Ti3NbC2N2 (R-3m)

Ti3NbC2N2 was derived from Ti3TaC2N2 (R-3m; itself a constructed crystal) by replacing Ta by Nb.

We optimised the atoms and lattice with plane-wave r2SCAN in VASP, keeping the symmetry. For comparison we relaxed it with PBEsol (VASP), the machine-learned potential PET-OMAD-S and N12 (VASP).

Computing times, on virtual CPUs of a shared Intel Xeon server
Method | k-points | One run
r2SCAN (VASP) | 14×14×14 | 3.2 min on 6 CPUs
PBEsol (VASP) | 14×14×14 | 3.8 min on 2 CPUs
N12 (VASP) | 14×14×14 | 3.9 min on 2 CPUs
PET-OMAD-S | n/a | under 1 s on 1 CPU
One run is the wall time to compute the 8-atom cell from scratch, at fixed geometry with those k-points, plus any analysis of its bands, orbitals and charges, which differs between methods.

The formation energy's elemental references include diamond-cubic C. N12 is a nonseparable gradient functional of the Minnesota family, fitted to molecules and solids. The density of states is a broadened average over interpolated bands, and can be 20% or more from the value at the Fermi level itself.

The crystal is trigonal (R-3m). Its primitive cell in POSCAR format:
Ti3NbC2N2
1.0
0 1.5305 -2.651
0 -3.0611 0
-9.9957 0 1.7673
C N Ti Nb
2 2 3 1
Direct
0.2444 0.1222 0.3666
0.7556 0.8778 0.6334
0.7465 0.3733 0.1198
0.2535 0.6267 0.8802
0 0 0
0.5021 0.251 0.7531
0.4979 0.749 0.2469
0 0.5 0.5

Method | Formation energy (eV/atom) | Volume per atom (Å³) | Bulk modulus (GPa) | Density of states at E_F (states/eV per atom)
r2SCAN | −1.436 | 10.14 | n/a | 0.36
PBEsol | −1.375 | 9.90 | n/a | 0.36
PET-OMAD-S | −1.395 | 9.88 | 257 | n/a
N12 | −1.194 | 9.74 | n/a | 0.37

It has no band gap in r2SCAN, and the states at the Fermi level are mainly Ti d.

At 0 K, PET-OMAD-S finds no imaginary vibration in a supercell of 32 atoms.